Relaxed structures: Fd-3m Bi2Sn2O7(110) on F-43m BP(110)

1 cell of Bi2Sn2O7(110) on 6 of BP(110), with [1-10] along [1-1-1]; the film is strained by +4.5% and +4.5% in the plane and −2.6% along its normal. The learned potential PET-MAD placed the film on the substrate, for up to three pairs of terminations. DFT then relaxed up to 6 Å on each side of the interface, with the rest of the substrate held and the rest of the film rigid, and the same atoms of each slab alone.

The interface (84 B, 20 Bi, 70 O, 84 P and 20 Sn atoms), relaxed in r2SCAN+rVV10:
278
Lattice="6.4021 4.527 0 -6.4021 9.0539 0 0 0 56" pbc="T T F"
P 0.001 1.087 7.091
P -3.201 5.614 7.091
P 0.001 5.614 7.091
P 3.201 5.614 7.091
P -3.201 10.141 7.091
P 0.001 10.141 7.091
B 1.602 2.029 7.562
B -1.599 6.556 7.562
B 1.602 6.556 7.562
B 4.803 6.556 7.562
B -1.6 11.083 7.562
B 1.602 11.083 7.562
B 0 0.004 8.809
P -1.6 3.427 8.832
P 1.601 3.427 8.832
P 4.802 3.427 8.832
B -3.201 4.531 8.809
B 0 4.531 8.809
B 3.201 4.531 8.809
P -4.801 7.954 8.832
P -1.6 7.954 8.832
P 1.601 7.954 8.832
B -3.201 9.058 8.809
B 0 9.058 8.809
P 0.001 1.128 10.43
B -1.6 2.262 10.443
B 1.602 2.262 10.443
P -3.2 5.655 10.43
P 0.001 5.655 10.43
P 3.202 5.655 10.43
B -4.801 6.789 10.443
B -1.599 6.789 10.443
B 1.601 6.789 10.443
P -3.2 10.182 10.43
P 0.001 10.182 10.43
B -1.599 11.316 10.443
B 0 0 12.036
P -1.601 3.395 12.036
P 1.6 3.395 12.036
P 4.802 3.395 12.036
B -3.201 4.527 12.036
B 0 4.527 12.036
B 3.201 4.527 12.036
P -4.802 7.922 12.036
P -1.601 7.922 12.036
P 1.6 7.922 12.036
B -3.201 9.054 12.036
B 0 9.054 12.036
P 0 1.132 13.637
B -1.6 2.264 13.637
B 1.6 2.264 13.637
P -3.201 5.659 13.637
P 0 5.659 13.637
P 3.201 5.659 13.637
B -4.802 6.79 13.637
B -1.6 6.79 13.637
B 1.601 6.79 13.637
P -3.201 10.186 13.637
P 0 10.186 13.637
B -1.6 11.317 13.637
B 0 0 15.237
P -1.601 3.395 15.237
P 1.6 3.395 15.237
P 4.802 3.395 15.237
B -3.201 4.527 15.237
B 0 4.527 15.237
B 3.201 4.527 15.237
P -4.802 7.922 15.237
P -1.601 7.922 15.237
P 1.6 7.922 15.237
B -3.201 9.054 15.237
B 0 9.054 15.237
P 0 1.132 16.838
B -1.6 2.264 16.838
B 1.6 2.264 16.838
P -3.201 5.659 16.838
P 0 5.659 16.838
P 3.201 5.659 16.838
B -4.802 6.79 16.838
B -1.6 6.79 16.838
B 1.601 6.79 16.838
P -3.201 10.186 16.838
P 0 10.186 16.838
B -1.6 11.317 16.838
B 0 0 18.438
P -1.601 3.395 18.438
P 1.6 3.395 18.438
P 4.802 3.395 18.438
B -3.201 4.527 18.438
B 0 4.527 18.438
B 3.201 4.527 18.438
P -4.802 7.922 18.438
P -1.601 7.922 18.438
P 1.6 7.922 18.438
B -3.201 9.054 18.438
B 0 9.054 18.438
P 0 1.132 20.039
B -1.6 2.264 20.039
B 1.6 2.264 20.039
P -3.201 5.659 20.039
P 0 5.659 20.039
P 3.201 5.659 20.039
B -4.802 6.79 20.039
B -1.6 6.79 20.039
B 1.601 6.79 20.039
P -3.201 10.186 20.039
P 0 10.186 20.039
B -1.6 11.317 20.039
B 0 0 21.639
P -1.601 3.395 21.639
P 1.6 3.395 21.639
P 4.802 3.395 21.639
B -3.201 4.527 21.639
B 0 4.527 21.639
B 3.201 4.527 21.639
P -4.802 7.922 21.639
P -1.601 7.922 21.639
P 1.6 7.922 21.639
B -3.201 9.054 21.639
B 0 9.054 21.639
P 0.005 1.135 23.235
B -1.594 2.27 23.243
B 1.608 2.265 23.243
P -3.204 5.66 23.238
P 0.002 5.663 23.241
P 3.207 5.67 23.235
B -1.604 6.791 23.243
B 1.601 6.794 23.247
P -3.199 10.181 23.248
B -1.598 11.314 23.234
B 1.597 11.315 23.237
P -0.001 10.177 23.253
P -1.599 3.412 24.845
P 1.622 3.41 24.842
B 0.012 4.53 24.842
B 3.216 4.532 24.822
P -4.802 7.897 24.849
B 3.194 9.046 24.83
P -1.597 12.439 24.836
B 0.007 13.569 24.825
P -1.605 7.909 24.854
P 1.593 7.921 24.861
B -3.205 9.04 24.852
B -0.009 9.038 24.861
P 0.019 1.234 26.394
B -1.599 2.293 26.449
B 1.643 2.283 26.439
P 3.201 5.718 26.427
B -1.585 11.259 26.403
B 1.576 11.251 26.432
P -3.197 5.649 26.454
P 0.004 5.695 26.461
B -1.611 6.779 26.45
B 1.605 6.818 26.488
P -0.015 10.116 26.502
P -3.195 10.163 26.471
B 0.024 13.412 27.591
B 0.005 4.288 27.727
B 3.181 4.332 27.693
B 3.209 8.79 27.766
P 4.838 3.428 27.982
P -4.816 7.893 28.015
B -3.191 8.974 28.011
P -1.647 7.803 28.105
P -1.574 3.317 28.209
P 1.625 3.359 28.182
P 1.608 7.848 28.227
B -0.05 9 28.206
O -1.812 6.866 29.325
O -0.157 9.677 29.463
Sn -3.316 9.872 30.078
Bi -0.002 11.684 30.202
O -5.308 9.791 30.457
O -2.541 11.643 30.617
Bi 0.792 8.273 31.636
O -2.654 8.893 31.705
O 2.928 8.268 31.752
O 0.934 10.415 31.892
O -0.584 5.928 31.959
Bi -2.695 6.098 31.973
Sn 0.271 1.463 32.082
O 1.409 3.268 32.093
Sn 3.416 3.782 32.129
O 5.373 4.396 32.17
O -0.976 2.713 33.041
O 2.704 5.447 32.965
Bi 0.304 4.696 33.39
O -4.976 9.704 33.482
O -2.366 11.471 33.483
Sn 3.393 7.355 33.558
Sn -2.915 9.408 33.643
Bi -0.115 11.536 33.723
O -3.102 7.381 33.918
O 1.345 7.712 33.876
O -2.438 4.817 33.968
O -0.881 9.409 34.147
O 3.779 6.547 35.404
Sn -2.844 6.114 35.503
Sn 0.306 8.36 35.514
O -3.486 10.045 35.513
O -0.442 12.838 35.541
Bi 0.688 1.459 35.647
O 1.489 10.162 35.632
O 1.343 3.645 35.697
O -0.791 6.568 35.682
Bi 3.536 4.049 35.807
O -2.219 4.691 36.926
O -3.438 7.494 36.944
O 1.452 7.427 37.005
O -0.785 9.303 37
Bi 0.029 5.069 37.16
Bi 0.651 11.576 37.185
Sn 3.573 7.238 37.336
Sn -2.834 9.535 37.342
O -4.951 9.752 37.639
O -2.495 11.587 37.628
O -0.76 2.463 37.654
O 3.193 5.178 37.661
O -0.449 6.247 39.088
O 1.239 10.704 39.117
Sn 0.321 1.56 39.166
Sn 3.551 3.825 39.183
O 2.986 7.888 39.158
Bi 0.564 8.258 39.182
O -2.476 8.737 39.158
O 1.514 3.312 39.301
O 5.624 4.264 39.312
Bi -2.812 6.299 39.407
O 2.964 5.23 40.599
O -2.219 11.482 40.58
O -0.785 2.512 40.655
O -4.95 9.69 40.659
Bi 0.65 4.786 40.839
Bi 0.029 11.859 40.815
Sn 3.568 7.272 40.996
Sn -2.829 9.502 40.991
O -2.495 4.796 41.283
O -3.209 7.441 41.315
O 1.451 7.489 41.294
O -0.76 9.253 41.309
O -0.45 13.038 42.742
Bi 0.564 1.468 42.836
O 1.239 3.914 42.771
Sn -2.851 6.088 42.837
O 3.926 6.473 42.813
Sn 0.321 8.35 42.82
O -3.416 10.151 42.812
O -0.778 6.528 42.966
O 1.514 10.103 42.956
Bi 3.591 4.036 43.061
O -3.444 7.474 44.245
O -2.259 4.656 44.277
O 1.468 7.485 44.307
O -0.757 9.248 44.319
Bi 0.743 11.689 44.517
Bi -0.091 5.052 44.648
Sn -2.771 9.481 44.572
Sn 3.572 7.208 44.74
O -4.976 9.603 44.865
O 3.226 5.134 44.961
O -2.39 11.501 44.958
O -0.794 2.453 45.125
O 1.475 3.353 46.322
O -0.544 6.525 46.285
Bi 0.766 8.214 46.268
Sn 0.51 1.55 46.392
Sn 3.449 3.748 46.397
O -2.585 8.806 46.434
O 2.797 7.582 46.556
O 5.481 4.451 46.745
O 1.283 11.376 46.713
Bi -2.838 6.779 47.119
O -4.862 9.918 47.965
O 3.843 2.835 48.129
Sn -2.823 9.819 48.193
O -0.811 10.009 48.346
Bi -0.118 12.029 48.269
O -2.954 7.923 48.873

The strained slab of Fd-3m Bi2Sn2O7(110) alone (20 Bi, 70 O and 20 Sn atoms), relaxed in r2SCAN+rVV10:
110
Lattice="6.4021 4.527 0 -6.4021 9.0539 0 0 0 33.6" pbc="T T F"
O -1.318 9.887 6.935
O -3.26 7.602 7.523
Bi -0.479 11.692 7.611
Sn -3.048 9.554 7.842
O -5.008 9.914 8.072
O -2.575 11.731 8.227
O 0.376 10.824 9.308
Bi -2.734 6.671 9.379
O -0.619 6.475 9.54
O 2.743 7.592 9.5
O 5.528 4.315 9.696
O -2.442 8.881 9.661
Sn 0.492 1.381 9.756
Bi 0.715 8.165 9.757
O 1.494 3.205 9.919
Sn 3.46 3.739 9.871
O -0.883 2.542 10.743
O 3.036 5.176 11.132
Bi 0.056 4.543 11.2
O -4.898 9.574 11.231
O -2.23 11.423 11.17
Sn 3.475 7.201 11.329
Bi -0.038 11.603 11.262
Sn -2.813 9.389 11.563
O -3.095 7.363 11.74
O -2.269 4.592 11.832
O 1.421 7.611 11.775
O -0.739 9.36 11.89
O 0.81 3.845 13.107
Sn -2.791 6.039 13.247
O 3.915 6.473 13.229
Sn 0.352 8.343 13.343
O -3.43 10.105 13.315
O -0.623 13.113 13.307
Bi 0.625 1.448 13.445
Bi 3.626 4.168 13.476
O -0.76 6.548 13.474
O 1.571 10.101 13.486
O -2.175 4.673 14.708
O -3.394 7.475 14.727
O 1.496 7.409 14.787
O -0.74 9.284 14.783
Bi 0.073 5.051 14.943
Bi 0.695 11.558 14.967
Sn 3.617 7.22 15.119
Sn -2.79 9.517 15.124
O -0.716 2.445 15.437
O 3.238 5.159 15.443
O -4.907 9.734 15.422
O -2.45 11.569 15.411
Sn 0.365 1.541 16.948
O -0.405 6.229 16.87
O 3.03 7.869 16.94
O -2.432 8.719 16.941
O 1.283 10.686 16.899
Sn 3.595 3.807 16.965
Bi 0.608 8.24 16.965
O 1.558 3.294 17.084
O 5.668 4.246 17.094
Bi -2.768 6.281 17.189
O -0.741 2.494 18.438
O 3.008 5.212 18.381
O -4.906 9.672 18.442
O -2.175 11.463 18.363
Bi 0.695 4.767 18.622
Bi 0.073 11.841 18.598
Sn 3.612 7.254 18.779
Sn -2.785 9.483 18.773
O -2.45 4.778 19.066
O -3.164 7.423 19.098
O 1.496 7.471 19.076
O -0.716 9.235 19.091
O -0.405 13.02 20.525
Bi 0.608 1.449 20.619
O 1.283 3.896 20.554
Sn -2.807 6.07 20.62
O 3.97 6.455 20.596
Sn 0.365 8.332 20.603
O -3.372 10.133 20.595
O -0.734 6.51 20.749
O 1.558 10.085 20.738
Bi 3.635 4.017 20.844
O -3.4 7.456 22.028
O -2.215 4.638 22.06
O 1.512 7.467 22.089
O -0.713 9.23 22.102
Bi 0.787 11.671 22.299
Bi -0.047 5.034 22.43
Sn -2.727 9.463 22.354
Sn 3.616 7.19 22.523
O -4.931 9.585 22.647
O 3.27 5.116 22.743
O -2.346 11.482 22.74
O -0.75 2.435 22.908
O 1.519 3.335 24.105
O -0.5 6.507 24.068
Bi 0.811 8.196 24.05
Sn 0.554 1.532 24.175
Sn 3.493 3.729 24.18
O -2.541 8.787 24.216
O 2.841 7.564 24.338
O 5.525 4.433 24.528
O 1.327 11.358 24.496
Bi -2.794 6.761 24.902
O -4.818 9.9 25.748
O 3.887 2.816 25.911
Sn -2.779 9.801 25.976
O -0.767 9.991 26.128
Bi -0.074 12.011 26.052
O -2.91 7.905 26.656
